Relaxed structures: Al0.125Ga0.875As0.25P0.75/GaAs0.5625P0.4375 on GaAs(001)

Each layer is strained to the substrate's lattice, and an alloy is one quasirandom cell.

A superlattice of the two layers (Al4As22Ga44P26), relaxed in r2SCAN:
96
Lattice="7.9917 0 0 0 7.9917 0 0 0 32.441" pbc="T T T"
Ga 3.994 7.94 0.612
Ga 4.011 4.046 0.661
Al 7.98 4.002 0.712
Ga 0.002 7.987 0.652
P 2.016 4.013 1.984
P 5.978 4.013 2.023
As 2.014 7.978 2.031
As 5.979 7.976 2.03
Al 2.054 2.061 3.336
Ga 5.936 2.046 3.361
Ga 2.003 5.934 3.385
Ga 5.988 5.947 3.41
As 0.01 2.022 4.685
P 3.984 2.023 4.71
P 0.01 5.968 4.706
P 3.984 5.971 4.712
Ga 0.046 7.949 6.019
Ga 3.949 7.989 5.993
Ga 0.002 4.035 6.079
Ga 3.991 4 6.052
P 2.002 4.002 7.37
P 5.988 4.004 7.366
P 2.004 7.985 7.366
As 5.988 7.984 7.362
Ga 1.997 2.006 8.676
Ga 5.995 2.049 8.706
Ga 5.988 5.944 8.719
Ga 2.003 5.986 8.684
P 0.008 2.02 10.008
P 3.989 2.019 10.002
P 0.008 5.973 10.009
P 3.988 5.971 10.005
Ga 0 0 11.273
Ga 3.996 7.985 11.264
Al 0.013 3.996 11.358
Ga 3.984 4.002 11.35
P 2.004 4.002 12.689
P 5.988 4 12.655
As 2.004 7.99 12.666
As 5.988 7.988 12.663
Al 2.042 2.037 14.02
Ga 5.954 2.048 14.005
Ga 5.99 5.944 14.025
Ga 2.002 5.961 14.041
P 4.003 5.986 15.348
P 7.985 5.985 15.347
P 4.004 2.004 15.354
As 7.987 2.004 15.37
Ga 3.997 3.999 16.66
Ga -0.001 4.053 16.711
Ga 7.947 7.934 16.716
Ga 4.038 7.986 16.669
P 5.977 7.972 18.049
As 2.014 4.013 18.091
As 5.978 4.012 18.073
As 2.012 7.974 18.068
Ga 5.99 1.946 19.389
Ga 5.942 6.041 19.439
Ga 2 1.992 19.459
Ga 2.054 6 19.51
As 4.021 1.989 20.829
As 7.965 1.987 20.827
P 4.024 6.005 20.832
As 7.968 6.004 20.827
Ga 4.053 4.048 22.181
Ga 7.933 3.998 22.224
Ga 4.047 7.941 22.193
Ga 7.939 7.989 22.239
As 2.011 4.009 23.558
P 5.978 4.01 23.566
As 2.012 7.978 23.558
P 5.978 7.978 23.567
Ga 2.05 1.99 24.936
Ga 5.943 1.997 24.856
Ga 5.99 5.995 24.901
Ga 2 6.002 24.977
P 4.021 1.989 26.248
P 4.018 6.002 26.247
P 7.969 6.004 26.247
As 7.969 1.988 26.25
Ga 4.011 3.998 27.533
Ga 7.979 4.049 27.578
Ga 7.937 7.939 27.626
Ga 4.049 7.989 27.578
As 2.013 4.011 28.94
As 5.98 4.009 28.964
As 2.013 7.976 28.956
P 5.977 7.975 28.974
Ga 1.998 2.004 30.326
Ga 5.993 1.956 30.3
Ga 5.94 6.031 30.348
Ga 2.052 5.988 30.375
As 4.003 2.003 31.719
As 7.983 2.009 31.723
P 4.004 5.987 31.719
As 7.983 5.982 31.717
